Relaxed point defects in Ru3SeS5 (P21)

Each is one defect in a periodic cell, named by the atoms that it adds and removes. Nearby atoms may have rearranged, and its site needn't be the most stable one. Unless it was free, the lattice is the bulk crystal's, which may come from another functional.

One interstitial Ru atom (Ru49S80Se16, charge +1, atomic moments summing to 0.9 μB), loosely relaxed in r2SCAN:
145
Lattice="0 -11.3836 0 11.3822 -5.6918 0.011 -0.0132 0 17.0759" pbc="T T T"
S 0.666 -6.306 0.724
Se 2.174 -3.471 0.75
S 0.636 -0.636 0.749
Se 7.873 -14.86 0.773
S 6.34 -12.002 0.766
Se 2.191 -9.17 0.775
Se 7.887 -9.186 0.765
S 6.349 -6.312 0.752
Ru 5.644 -14.14 1.438
Ru 11.373 -14.141 1.422
Ru 11.337 -8.476 1.447
Ru 5.676 -8.45 1.426
Ru 2.791 -11.415 1.483
Ru 8.493 -11.411 1.495
Ru 2.818 -5.676 1.459
Ru 8.482 -5.709 1.486
Se 10.69 -16.41 2.115
Se 5.016 -10.684 2.126
Se 10.714 -10.711 2.116
S 9.174 -7.867 2.137
S 3.588 -7.762 2.08
Se 5.033 -4.989 2.113
S 3.482 -2.173 2.124
S 9.18 -13.559 2.15
S 0.852 -7.661 3.465
S 2.057 -11.046 3.604
S 6.274 -13.55 3.653
S 7.887 -10.77 3.694
S 6.375 -7.878 3.662
S 7.85 -5.07 3.673
S 2.204 -5.009 3.671
S 0.617 -2.308 3.655
Ru 3.108 -8.264 4.244
Ru 8.449 -14.249 4.319
Ru 8.527 -8.56 4.315
Ru 0.015 -5.691 4.335
Ru 2.839 -2.865 4.316
Ru 5.68 -11.376 4.355
Ru 11.257 -5.907 4.388
Ru 5.706 -5.661 4.352
Ru 1.033 -9.431 4.761
S 5.041 -3.467 4.95
S 3.5 -12.056 4.981
S 9.173 -12.05 4.953
S 10.715 -9.222 4.979
S 5.102 -9.13 4.98
S 9.083 -6.416 4.989
S 3.563 -6.233 4.973
S 10.316 -15.109 5.161
S 7.812 -14.893 6.538
S 6.322 -12.029 6.528
S 7.898 -9.205 6.512
S 0.642 -6.366 6.512
S 6.325 -6.336 6.537
S 2.194 -3.509 6.503
S 2.276 -9.194 6.558
S 0.606 -0.725 6.554
Ru 2.848 -11.407 7.137
Ru 8.536 -11.418 7.14
Ru 2.858 -5.7 7.141
Ru -0.006 -2.887 7.145
Ru 5.67 -2.848 7.143
Ru 11.358 -14.28 7.173
Ru 5.719 -8.531 7.158
Ru 8.502 -5.732 7.16
S 10.73 -16.493 7.814
S 9.149 -13.617 7.784
S 5.054 -10.757 7.774
S 10.743 -10.796 7.771
S 3.562 -7.858 7.839
S 9.172 -7.935 7.779
S 5.049 -5.055 7.781
S 3.464 -2.224 7.768
S 6.318 -13.602 9.33
S 2.213 -10.76 9.334
S 7.9 -10.764 9.329
S 0.646 -7.914 9.328
S 6.342 -7.909 9.342
S 2.205 -5.07 9.331
S 7.894 -5.07 9.343
S 0.632 -2.239 9.329
Ru -0.002 -5.714 9.946
Ru 2.836 -2.862 9.948
Ru 8.529 -14.247 9.955
Ru 5.687 -11.389 9.955
Ru 8.534 -8.556 9.957
Ru 2.859 -8.54 9.972
Ru 5.688 -5.694 9.962
Ru -0.003 -0.017 9.957
S 10.731 -14.889 10.572
S 3.48 -12.032 10.582
S 9.171 -12.037 10.585
S 5.047 -9.187 10.575
S 10.734 -9.201 10.569
S 3.486 -6.336 10.594
S 9.175 -6.348 10.592
S 5.038 -3.495 10.566
S 7.891 -14.878 12.137
S 6.326 -12.022 12.137
S 2.197 -9.189 12.135
S 7.892 -9.187 12.136
S 0.637 -6.334 12.133
S 6.327 -6.33 12.14
S 2.2 -3.494 12.128
S 0.639 -0.643 12.139
Ru 11.367 -14.245 12.735
Ru 11.367 -8.554 12.733
Ru 5.677 -8.55 12.732
Ru 5.675 -2.856 12.727
Ru 2.848 -11.389 12.769
Ru 8.538 -11.393 12.77
Ru 2.848 -5.695 12.767
Ru 8.538 -5.702 12.773
S 10.748 -16.433 13.414
S 9.188 -13.603 13.389
S 5.059 -10.736 13.41
S 10.746 -10.74 13.408
S 3.497 -7.908 13.389
S 9.189 -7.911 13.389
S 5.059 -5.043 13.408
S 3.499 -2.215 13.38
S 2.201 -10.704 14.939
S 7.896 -10.71 14.941
Se 0.675 -7.864 14.948
S 2.2 -5.011 14.93
S 7.895 -5.013 14.94
Se 0.675 -2.168 14.942
Se 6.366 -13.549 14.95
Se 6.369 -7.857 14.951
Ru 8.587 -14.255 15.587
Ru 0.027 -11.319 15.622
Ru 5.725 -11.312 15.63
Ru 2.902 -8.56 15.59
Ru 8.591 -8.567 15.583
Ru 0.031 -5.624 15.618
Ru 5.726 -5.619 15.626
Ru 2.898 -2.867 15.575
S 10.726 -14.869 16.312
Se 3.506 -12.019 16.288
Se 9.194 -12.028 16.307
S 5.05 -9.163 16.308
S 10.732 -9.17 16.305
Se 3.507 -6.321 16.287
Se 9.189 -6.336 16.301
S 5.043 -3.473 16.305

One interstitial Ru atom (Ru49S80Se16, charge -1, atomic moments summing to 0.5 μB), loosely relaxed in r2SCAN:
145
Lattice="0 -11.3836 0 11.3822 -5.6918 0.011 -0.0132 0 17.0759" pbc="T T T"
Se 2.199 -9.193 0.711
S 0.676 -6.305 0.685
Se 7.881 -14.874 0.781
S 6.361 -12.023 0.763
Se 7.903 -9.193 0.779
S 6.369 -6.324 0.752
Se 2.184 -3.483 0.76
S 0.66 -0.628 0.764
Ru 5.662 -14.161 1.447
Ru 11.356 -14.167 1.361
Ru 5.689 -8.468 1.418
Ru 2.814 -11.41 1.478
Ru 8.515 -11.418 1.508
Ru 11.359 -8.461 1.454
Ru 2.835 -5.696 1.453
Ru 8.508 -5.714 1.507
S 3.573 -7.829 2.043
Se 5.043 -10.703 2.12
Se 10.732 -10.695 2.131
Se 5.04 -5.008 2.125
S 3.504 -2.165 2.136
Se 10.732 -16.38 2.152
S 9.2 -13.566 2.163
S 9.207 -7.856 2.156
S 0.886 -7.667 3.237
S 2.227 -10.766 3.648
S 0.668 -2.182 3.649
S 6.324 -13.575 3.659
S 7.916 -10.773 3.705
S 6.389 -7.882 3.651
S 7.885 -5.069 3.692
S 2.221 -5.022 3.675
Ru 3.072 -8.531 4.185
Ru 8.482 -14.264 4.335
Ru 8.564 -8.553 4.326
Ru 2.855 -2.854 4.31
Ru 5.727 -11.396 4.355
Ru 11.376 -5.754 4.393
Ru 5.724 -5.702 4.354
Ru 0.032 -5.648 4.36
S 3.509 -12.044 4.945
S 5.172 -9.187 4.945
S 3.551 -6.33 4.938
S 9.195 -12.048 4.982
S 10.74 -9.187 4.983
S 9.177 -6.388 4.991
S 5.035 -3.494 4.952
S 10.464 -15.099 5.185
Ru 0.864 -8.153 5.322
S 2.441 -9.275 6.345
S 7.799 -14.903 6.523
S 6.328 -12.052 6.523
S 7.906 -9.196 6.512
S 6.328 -6.352 6.525
S 2.184 -3.499 6.505
S 0.645 -0.654 6.52
S 0.658 -6.339 6.57
Ru 2.85 -11.399 7.127
Ru 5.726 -8.538 7.146
Ru 5.648 -2.866 7.14
Ru 8.514 -11.403 7.17
Ru 11.362 -8.514 7.169
Ru 2.846 -5.707 7.16
Ru 8.491 -5.732 7.174
Ru 11.086 -14.29 7.413
S 5.055 -10.761 7.769
S 10.683 -10.683 7.847
S 3.525 -7.886 7.793
S 9.163 -7.907 7.793
S 5.026 -5.067 7.775
S 3.452 -2.226 7.768
S 10.634 -16.484 7.884
S 9.043 -13.586 7.858
S 6.281 -13.605 9.336
S 7.863 -10.75 9.342
S 2.17 -10.745 9.308
S 6.321 -7.906 9.33
S 2.174 -5.06 9.328
S 7.85 -5.065 9.347
S 0.615 -2.206 9.333
S 0.581 -7.875 9.376
Ru 2.812 -8.551 9.941
Ru 8.465 -14.241 9.985
Ru 5.66 -11.394 9.957
Ru 11.341 -11.377 9.997
Ru 8.511 -8.547 9.969
Ru 5.663 -5.7 9.961
Ru 11.341 -5.71 9.991
Ru 2.812 -2.861 9.951
S 10.687 -14.888 10.633
S 3.456 -12.03 10.579
S 9.14 -12.029 10.613
S 5.013 -9.192 10.564
S 10.706 -9.182 10.593
S 9.149 -6.35 10.615
S 3.458 -6.343 10.585
S 5.004 -3.503 10.577
S 6.307 -12.027 12.141
S 2.171 -9.192 12.121
S 7.87 -9.191 12.141
S 0.621 -6.336 12.142
S 6.313 -6.335 12.138
S 2.175 -3.495 12.127
S 0.627 -0.646 12.148
S 7.862 -14.888 12.16
Ru 5.661 -8.548 12.725
Ru 11.351 -8.549 12.745
Ru 5.657 -2.862 12.739
Ru 11.344 -14.247 12.756
Ru 2.832 -11.391 12.764
Ru 8.518 -11.391 12.783
Ru 2.832 -5.696 12.764
Ru 8.523 -5.704 12.787
S 10.733 -16.432 13.437
S 9.174 -13.598 13.41
S 5.042 -10.733 13.416
S 10.726 -10.732 13.423
S 3.489 -7.902 13.375
S 9.181 -7.906 13.406
S 5.039 -5.043 13.419
S 3.486 -2.212 13.388
S 2.197 -10.709 14.927
Se 0.678 -7.857 14.939
Se 6.37 -7.859 14.945
S 2.194 -5.009 14.928
Se 6.36 -13.553 14.957
S 7.889 -10.706 14.954
S 7.888 -5.016 14.951
Se 0.675 -2.17 14.953
Ru 8.581 -14.259 15.589
Ru 0.029 -11.321 15.622
Ru 5.724 -11.318 15.63
Ru 2.901 -8.568 15.558
Ru 8.588 -8.563 15.594
Ru 0.03 -5.616 15.616
Ru 5.727 -5.624 15.628
Ru 2.895 -2.873 15.58
S 10.713 -14.883 16.286
Se 3.51 -12.033 16.3
Se 9.202 -12.035 16.319
S 5.048 -9.177 16.304
S 10.729 -9.172 16.325
Se 3.514 -6.339 16.286
Se 9.204 -6.34 16.323
S 5.036 -3.484 16.32

One interstitial Se atom (Ru48S80Se17, charge +2), loosely relaxed in r2SCAN:
145
Lattice="0 -11.3836 0 11.3822 -5.6918 0.011 -0.0132 0 17.0759" pbc="T T T"
S 0.642 -6.27 0.61
Se 2.193 -9.205 0.717
Se 7.855 -14.879 0.759
S 6.337 -12.022 0.768
Se 7.883 -9.183 0.774
S 6.342 -6.329 0.765
Se 2.183 -3.48 0.768
S 0.645 -0.628 0.756
Ru 11.305 -14.168 1.293
Ru 5.665 -8.477 1.447
Ru 5.648 -14.167 1.454
Ru 2.796 -11.409 1.497
Ru 8.492 -11.413 1.505
Ru 11.346 -8.462 1.462
Ru 2.818 -5.699 1.468
Ru 8.487 -5.713 1.497
Se 10.718 -16.391 2.121
S 9.15 -13.574 2.124
Se 5.029 -10.717 2.129
Se 10.696 -10.677 2.101
S 3.55 -7.864 2.108
S 9.175 -7.858 2.145
Se 5.024 -5.019 2.129
S 3.491 -2.17 2.147
S 0.908 -7.456 2.897
S 6.312 -13.59 3.668
S 2.205 -10.775 3.705
S 7.884 -10.77 3.698
S 6.336 -7.894 3.67
S 7.863 -5.086 3.683
S 2.228 -5.006 3.701
S 0.656 -2.209 3.653
Ru 8.49 -14.269 4.319
Ru 8.531 -8.557 4.325
Ru 2.855 -2.854 4.33
Ru 5.704 -11.408 4.367
Ru 2.934 -8.581 4.352
Ru -0.004 -5.661 4.378
Ru 5.703 -5.713 4.365
Ru 0.006 -0.06 4.361
Se 0.688 -7.951 4.939
S 3.496 -12.042 4.977
S 9.149 -12.032 4.975
S 5.094 -9.205 4.969
S 10.724 -9.155 4.972
S 9.152 -6.383 4.97
S 3.515 -6.329 4.99
S 5.054 -3.49 4.966
S 10.471 -15.147 5.103
S 7.854 -14.892 6.529
S 6.334 -12.047 6.54
S 7.892 -9.194 6.518
S 6.332 -6.352 6.537
S 2.209 -3.482 6.529
S 0.654 -0.661 6.537
S 2.315 -9.272 6.643
S 0.594 -6.186 6.73
Ru 2.873 -11.423 7.176
Ru 8.528 -11.395 7.162
Ru 5.701 -8.55 7.151
Ru 11.372 -8.522 7.165
Ru 2.838 -5.69 7.18
Ru 8.524 -5.717 7.155
Ru 5.688 -2.865 7.15
Ru 11.32 -14.283 7.316
S 10.727 -16.479 7.832
S 9.15 -13.607 7.817
S 5.069 -10.777 7.79
S 3.513 -7.905 7.814
S 9.165 -7.908 7.784
S 5.056 -5.075 7.782
S 3.486 -2.245 7.786
S 10.689 -10.675 7.864
S 6.318 -13.611 9.343
S 7.887 -10.76 9.35
S 6.329 -7.916 9.339
S 7.889 -5.07 9.343
S 0.636 -2.217 9.341
S 2.214 -10.776 9.363
S 0.637 -7.906 9.394
S 2.207 -5.06 9.364
Ru 8.519 -14.245 9.965
Ru 5.686 -11.396 9.967
Ru 11.365 -11.377 10.006
Ru 2.845 -8.552 9.976
Ru 8.528 -8.55 9.96
Ru 5.682 -5.704 9.962
Ru 2.841 -2.865 9.963
Ru -0.007 -0.018 9.967
S 10.719 -14.892 10.598
S 3.483 -12.039 10.599
S 9.16 -12.032 10.605
S 5.043 -9.195 10.577
S 10.723 -9.179 10.592
S 3.482 -6.343 10.602
S 9.165 -6.344 10.597
S 5.037 -3.503 10.578
S 7.881 -14.883 12.145
S 2.198 -9.191 12.145
S 7.885 -9.188 12.142
S 0.631 -6.336 12.148
S 6.32 -6.337 12.146
S 2.195 -3.493 12.141
S 0.633 -0.645 12.147
S 6.316 -12.029 12.152
Ru 11.361 -14.251 12.739
Ru 5.672 -8.555 12.735
Ru 11.36 -8.551 12.74
Ru 5.668 -2.866 12.74
Ru 2.844 -11.398 12.78
Ru 8.526 -11.394 12.774
Ru 2.843 -5.701 12.777
Ru 8.529 -5.707 12.776
S 10.742 -16.443 13.413
S 9.176 -13.606 13.386
S 5.051 -10.743 13.419
S 10.731 -10.737 13.397
S 3.496 -7.911 13.386
S 9.18 -7.913 13.395
S 5.051 -5.052 13.416
S 3.493 -2.223 13.393
S 2.201 -10.718 14.936
S 7.884 -10.709 14.947
Se 0.672 -7.865 14.927
S 2.197 -5.012 14.932
S 7.884 -5.024 14.941
Se 6.346 -13.556 14.961
Se 6.36 -7.864 14.957
Se 0.672 -2.176 14.95
Ru 8.568 -14.262 15.569
Ru 0.027 -11.327 15.609
Ru 5.718 -11.319 15.64
Ru 2.897 -8.571 15.58
Ru 8.581 -8.565 15.593
Ru 0.02 -5.612 15.596
Ru 5.721 -5.628 15.636
Ru 2.888 -2.875 15.59
S 10.694 -14.899 16.227
Se 3.499 -12.031 16.308
Se 9.178 -12.029 16.294
S 5.044 -9.176 16.311
S 10.724 -9.164 16.305
Se 3.505 -6.337 16.294
Se 9.189 -6.338 16.305
S 5.031 -3.484 16.317

One interstitial Se atom (Ru48S80Se17, charge +4), loosely relaxed in r2SCAN:
145
Lattice="0 -11.3836 0 11.3822 -5.6918 0.011 -0.0132 0 17.0759" pbc="T T T"
S 0.561 -6.251 0.569
Se 2.203 -9.231 0.703
Se 7.859 -14.874 0.762
S 6.336 -12.039 0.766
Se 7.889 -9.186 0.766
S 6.336 -6.337 0.768
Se 2.166 -3.502 0.788
S 0.641 -0.624 0.754
Ru 11.358 -14.109 1.302
Ru 5.681 -8.485 1.449
Ru 5.635 -14.183 1.459
Ru 2.792 -11.426 1.496
Ru 8.487 -11.41 1.509
Ru 11.339 -8.459 1.467
Ru 8.481 -5.705 1.503
Ru 2.68 -5.816 1.582
Se 10.73 -16.375 2.117
S 9.166 -13.566 2.13
Se 5.036 -10.739 2.125
Se 10.66 -10.647 2.108
S 3.597 -7.945 2.128
S 9.168 -7.848 2.146
Se 5.005 -5.044 2.137
S 3.487 -2.186 2.154
S 1.102 -7.285 2.784
S 6.311 -13.597 3.67
S 2.205 -10.78 3.711
S 7.883 -10.771 3.701
S 6.342 -7.899 3.679
S 7.862 -5.086 3.687
S 0.651 -2.203 3.655
S 2.233 -4.965 3.771
Ru 8.496 -14.276 4.331
Ru 8.533 -8.555 4.327
Ru 2.861 -2.84 4.336
Ru 5.706 -11.409 4.367
Ru 2.934 -8.58 4.369
Ru 5.694 -5.715 4.375
Ru 11.376 -5.745 4.381
Ru 0.017 -5.647 4.369
S 3.5 -12.031 4.981
S 9.149 -12.025 4.972
S 5.104 -9.209 4.976
S 10.722 -9.145 4.976
Se 0.679 -7.941 4.953
S 9.143 -6.382 4.973
S 3.537 -6.334 5.016
S 5.061 -3.484 4.975
S 10.475 -15.148 5.051
S 7.857 -14.888 6.534
S 6.334 -12.043 6.543
S 7.898 -9.189 6.524
S 6.338 -6.349 6.546
S 2.22 -3.47 6.545
S 0.657 -0.661 6.537
S 2.333 -9.263 6.628
S 0.631 -6.162 6.709
Ru 11.36 -14.253 7.21
Ru 2.87 -11.418 7.172
Ru 8.536 -11.39 7.161
Ru 5.704 -8.549 7.156
Ru 11.375 -8.526 7.164
Ru 2.855 -5.686 7.185
Ru 8.528 -5.711 7.156
Ru 5.693 -2.862 7.155
S 10.731 -16.473 7.816
S 9.153 -13.6 7.797
S 5.073 -10.775 7.794
S 3.526 -7.901 7.821
S 9.166 -7.907 7.786
S 5.068 -5.069 7.792
S 3.493 -2.236 7.796
S 10.682 -10.679 7.863
S 6.32 -13.609 9.348
S 6.33 -7.916 9.345
S 7.892 -5.07 9.347
S 0.638 -2.216 9.344
S 2.215 -10.773 9.361
S 7.887 -10.759 9.351
S 0.644 -7.902 9.379
S 2.213 -5.054 9.37
Ru 8.529 -14.245 9.958
Ru 5.685 -11.396 9.968
Ru 11.366 -11.378 9.983
Ru 2.844 -8.55 9.965
Ru 8.529 -8.549 9.961
Ru 5.683 -5.703 9.967
Ru 2.843 -2.86 9.968
Ru -0.009 -0.006 9.958
S 10.717 -14.891 10.58
S 3.483 -12.037 10.601
S 9.158 -12.032 10.597
S 5.043 -9.196 10.579
S 10.724 -9.176 10.588
S 3.481 -6.339 10.602
S 9.163 -6.34 10.595
S 5.039 -3.503 10.58
S 7.877 -14.883 12.14
S 2.194 -9.195 12.141
S 7.882 -9.187 12.141
S 0.628 -6.337 12.142
S 2.194 -3.495 12.147
S 0.63 -0.645 12.146
S 6.312 -12.032 12.153
S 6.315 -6.339 12.152
Ru 11.358 -14.251 12.729
Ru 5.668 -8.557 12.736
Ru 11.358 -8.552 12.737
Ru 5.661 -2.868 12.742
Ru 2.842 -11.399 12.781
Ru 8.524 -11.394 12.769
Ru 2.839 -5.707 12.783
Ru 8.523 -5.707 12.777
S 10.737 -16.444 13.406
S 9.168 -13.611 13.381
S 5.05 -10.749 13.418
S 10.72 -10.738 13.377
S 3.492 -7.918 13.38
S 9.175 -7.913 13.39
S 5.047 -5.056 13.42
S 3.485 -2.227 13.401
S 2.196 -10.731 14.934
S 7.875 -10.712 14.938
Se 0.666 -7.876 14.922
S 2.192 -5.02 14.933
S 7.87 -5.029 14.942
Se 0.669 -2.179 14.95
Se 6.34 -13.565 14.96
Se 6.352 -7.871 14.958
Ru 8.562 -14.267 15.573
Ru 0.02 -11.329 15.61
Ru 5.714 -11.329 15.642
Ru 2.895 -8.586 15.582
Ru 8.575 -8.568 15.589
Ru 0.017 -5.611 15.577
Ru 2.881 -2.898 15.606
Ru 5.703 -5.642 15.655
S 10.688 -14.902 16.238
Se 3.495 -12.047 16.307
Se 9.161 -12.03 16.282
S 5.048 -9.188 16.308
S 10.715 -9.159 16.294
Se 3.476 -6.364 16.313
Se 9.178 -6.338 16.302
S 5.028 -3.497 16.323

One interstitial Se atom (Ru48S80Se17, charge +6), loosely relaxed in r2SCAN:
145
Lattice="0 -11.3836 0 11.3822 -5.6918 0.011 -0.0132 0 17.0759" pbc="T T T"
S 0.559 -6.269 0.537
Se 7.851 -14.886 0.742
S 6.339 -12.04 0.742
Se 2.193 -9.267 0.654
Se 7.895 -9.195 0.739
S 6.334 -6.344 0.74
S 0.649 -0.657 0.729
Se 2.175 -3.506 0.764
Ru 11.332 -14.191 1.252
Ru 5.637 -14.182 1.433
Ru 5.683 -8.492 1.425
Ru 11.343 -8.481 1.449
Ru 2.793 -11.433 1.467
Ru 8.488 -11.421 1.486
Ru 8.477 -5.721 1.476
Ru 2.693 -5.825 1.563
Se 10.712 -16.412 2.067
S 9.164 -13.58 2.095
Se 5.037 -10.744 2.101
Se 10.663 -10.677 2.102
S 3.608 -7.959 2.063
S 9.165 -7.864 2.124
Se 5.014 -5.044 2.11
S 3.489 -2.188 2.132
Se 1.171 -7.326 2.802
S 6.314 -13.595 3.65
S 0.647 -2.215 3.635
S 2.181 -10.771 3.686
S 7.885 -10.769 3.678
S 6.334 -7.894 3.656
S 7.869 -5.086 3.669
S 2.259 -4.954 3.78
Ru 8.52 -14.265 4.308
Ru 5.702 -11.399 4.344
Ru 8.529 -8.558 4.306
Ru 5.697 -5.714 4.35
Ru 2.857 -2.825 4.314
Ru 0 -0.038 4.342
Ru 2.801 -8.525 4.371
Ru 0.028 -5.715 4.403
S 10.526 -15.105 4.946
S 5.083 -9.191 4.945
S 3.497 -12.005 4.955
S 9.144 -12.026 4.962
S 10.724 -9.148 4.951
S 0.61 -7.946 5.019
S 9.143 -6.371 4.95
S 3.532 -6.308 5.005
S 5.07 -3.471 4.953
S 7.875 -14.874 6.51
S 6.333 -12.025 6.521
S 7.898 -9.179 6.502
S 6.342 -6.335 6.523
S 2.228 -3.451 6.53
S 0.659 -0.648 6.51
S 2.326 -9.24 6.625
S 0.667 -6.151 6.701
Ru 5.703 -14.228 7.129
Ru 2.872 -11.4 7.141
Ru 8.54 -11.378 7.141
Ru 0.019 -8.526 7.138
Ru 5.695 -8.536 7.125
Ru 11.374 -8.525 7.134
Ru 8.535 -5.699 7.129
Ru 2.867 -5.667 7.169
S 10.732 -16.461 7.777
S 9.158 -13.586 7.764
S 5.075 -10.759 7.771
S 10.685 -10.674 7.839
S 3.539 -7.88 7.802
S 9.165 -7.899 7.76
S 5.082 -5.051 7.767
S 3.501 -2.219 7.772
S 6.326 -13.597 9.322
S 2.22 -10.764 9.335
S 7.891 -10.751 9.33
S 6.337 -7.906 9.319
S 7.9 -5.063 9.325
S 0.643 -2.208 9.316
S 0.651 -7.891 9.359
S 2.221 -5.041 9.351
Ru 8.537 -14.237 9.93
Ru -0.002 -11.378 9.924
Ru 5.687 -11.384 9.942
Ru 2.845 -8.538 9.934
Ru 8.533 -8.542 9.935
Ru 5.69 -5.692 9.937
Ru 2.848 -2.848 9.941
Ru 11.368 -11.37 9.95
S 10.717 -14.887 10.547
S 3.489 -12.028 10.571
S 9.162 -12.024 10.569
S 5.047 -9.183 10.551
S 10.729 -9.165 10.561
S 3.49 -6.327 10.575
S 9.168 -6.333 10.567
S 5.047 -3.492 10.551
S 7.887 -14.873 12.114
S 6.316 -12.022 12.125
S 2.202 -9.187 12.113
S 7.888 -9.179 12.116
S 0.635 -6.327 12.113
S 6.32 -6.329 12.125
S 2.201 -3.485 12.119
S 0.634 -0.636 12.116
Ru 11.367 -14.242 12.693
Ru 8.529 -11.389 12.746
Ru 5.673 -8.551 12.71
Ru 11.362 -8.546 12.709
Ru 5.67 -2.859 12.712
Ru 2.846 -11.39 12.751
Ru 2.845 -5.698 12.756
Ru 8.529 -5.698 12.754
S 10.728 -10.732 13.346
S 10.744 -16.437 13.37
S 9.173 -13.602 13.353
S 5.056 -10.742 13.391
S 3.498 -7.911 13.35
S 9.177 -7.909 13.363
S 5.056 -5.049 13.389
S 3.491 -2.221 13.369
Se 6.34 -13.565 14.927
S 2.203 -10.733 14.9
S 7.88 -10.709 14.909
Se 0.674 -7.868 14.882
Se 6.358 -7.867 14.93
S 2.196 -5.013 14.904
S 7.875 -5.03 14.917
Se 0.666 -2.179 14.921
Ru 0.018 -5.609 15.549
Ru 8.569 -14.265 15.558
Ru 0.032 -11.32 15.597
Ru 5.723 -11.331 15.616
Ru 2.893 -8.583 15.558
Ru 8.578 -8.569 15.565
Ru 5.706 -5.639 15.63
Ru 2.885 -2.891 15.579
S 10.681 -14.906 16.18
Se 3.505 -12.045 16.279
Se 9.161 -12.023 16.259
S 5.058 -9.188 16.279
S 10.717 -9.159 16.273
Se 3.482 -6.354 16.275
Se 9.18 -6.341 16.279
S 5.034 -3.494 16.296

One interstitial Se atom (Ru48S80Se17, charge +3, atomic moments summing to 0.9 μB), loosely relaxed in r2SCAN:
145
Lattice="0 -11.3836 0 11.3822 -5.6918 0.011 -0.0132 0 17.0759" pbc="T T T"
S 0.62 -6.262 0.603
Se 2.198 -9.214 0.715
Se 7.857 -14.879 0.761
S 6.338 -12.027 0.766
Se 7.883 -9.185 0.769
S 6.339 -6.33 0.763
Se 2.18 -3.484 0.772
S 0.645 -0.63 0.757
Ru 11.319 -14.153 1.315
Ru 5.669 -8.477 1.446
Ru 5.643 -14.17 1.452
Ru 2.796 -11.415 1.494
Ru 8.492 -11.412 1.504
Ru 11.344 -8.464 1.465
Ru 2.787 -5.724 1.496
Ru 8.483 -5.714 1.5
Se 10.719 -16.395 2.118
S 9.151 -13.571 2.131
Se 5.032 -10.723 2.126
Se 10.686 -10.672 2.105
S 3.566 -7.886 2.111
S 9.171 -7.86 2.145
Se 5.022 -5.025 2.132
S 3.489 -2.175 2.15
S 0.977 -7.417 2.864
S 6.308 -13.593 3.666
S 2.204 -10.778 3.706
S 7.883 -10.773 3.698
S 6.335 -7.899 3.672
S 7.859 -5.09 3.684
S 2.227 -4.994 3.721
S 0.653 -2.211 3.654
Ru 8.488 -14.275 4.327
Ru 8.53 -8.56 4.326
Ru 2.855 -2.85 4.332
Ru 5.703 -11.406 4.366
Ru 2.918 -8.576 4.36
Ru 0.002 -5.662 4.38
Ru 5.7 -5.716 4.37
Ru -0.001 -0.06 4.366
S 3.497 -12.038 4.977
S 9.147 -12.03 4.976
S 5.094 -9.204 4.973
S 10.724 -9.154 4.972
Se 0.67 -7.954 4.957
S 9.145 -6.388 4.972
S 3.518 -6.327 4.997
S 5.055 -3.489 4.969
S 10.462 -15.16 5.076
S 7.853 -14.891 6.533
S 6.333 -12.045 6.54
S 7.892 -9.192 6.521
S 6.333 -6.35 6.542
S 2.214 -3.477 6.535
S 0.657 -0.663 6.536
S 2.323 -9.267 6.636
S 0.616 -6.169 6.724
Ru 2.872 -11.419 7.173
Ru 8.531 -11.392 7.162
Ru 5.701 -8.547 7.155
Ru 11.373 -8.524 7.165
Ru 2.847 -5.688 7.184
Ru 8.526 -5.715 7.155
Ru 5.69 -2.864 7.152
Ru 11.343 -14.264 7.265
S 10.728 -16.478 7.825
S 9.15 -13.601 7.807
S 5.072 -10.776 7.792
S 3.52 -7.903 7.817
S 9.163 -7.908 7.785
S 5.062 -5.071 7.787
S 3.488 -2.24 7.79
S 10.684 -10.676 7.865
S 6.32 -13.61 9.345
S 6.331 -7.916 9.343
S 7.891 -5.07 9.345
S 0.638 -2.216 9.342
S 2.215 -10.774 9.361
S 7.887 -10.759 9.351
S 0.643 -7.904 9.391
S 2.21 -5.055 9.367
Ru 8.525 -14.245 9.962
Ru 5.685 -11.397 9.967
Ru 11.364 -11.379 9.994
Ru 8.531 -8.551 9.961
Ru 2.845 -8.549 9.971
Ru 5.684 -5.703 9.965
Ru 2.843 -2.861 9.964
Ru -0.007 -0.012 9.964
S 10.717 -14.892 10.59
S 3.483 -12.037 10.6
S 9.158 -12.032 10.603
S 5.044 -9.196 10.58
S 10.726 -9.177 10.592
S 3.483 -6.339 10.602
S 9.165 -6.343 10.596
S 5.039 -3.503 10.579
S 7.88 -14.882 12.143
S 2.197 -9.193 12.144
S 7.884 -9.187 12.142
S 0.631 -6.335 12.147
S 6.321 -6.337 12.149
S 2.196 -3.493 12.143
S 0.632 -0.644 12.148
S 6.316 -12.028 12.152
Ru 11.36 -14.25 12.734
Ru 5.671 -8.554 12.737
Ru 11.36 -8.551 12.74
Ru 5.666 -2.863 12.739
Ru 2.844 -11.397 12.779
Ru 8.528 -11.393 12.773
Ru 2.842 -5.702 12.779
Ru 8.53 -5.705 12.776
S 10.742 -16.442 13.412
S 9.173 -13.607 13.385
S 5.051 -10.744 13.418
S 10.729 -10.736 13.392
S 3.495 -7.912 13.383
S 9.178 -7.912 13.392
S 5.051 -5.05 13.414
S 3.49 -2.223 13.395
S 2.199 -10.724 14.935
S 7.881 -10.711 14.944
Se 0.67 -7.867 14.926
S 2.196 -5.014 14.933
S 7.877 -5.027 14.941
Se 6.345 -13.558 14.96
Se 6.359 -7.867 14.958
Se 0.671 -2.178 14.95
Ru 8.567 -14.265 15.571
Ru 0.026 -11.328 15.613
Ru 5.717 -11.321 15.64
Ru 2.894 -8.578 15.578
Ru 8.58 -8.568 15.59
Ru 0.02 -5.613 15.591
Ru 5.71 -5.635 15.637
Ru 2.887 -2.882 15.594
S 10.694 -14.899 16.232
Se 3.499 -12.037 16.306
Se 9.173 -12.031 16.289
S 5.044 -9.18 16.309
S 10.721 -9.163 16.302
Se 3.494 -6.347 16.299
Se 9.185 -6.339 16.303
S 5.032 -3.489 16.317
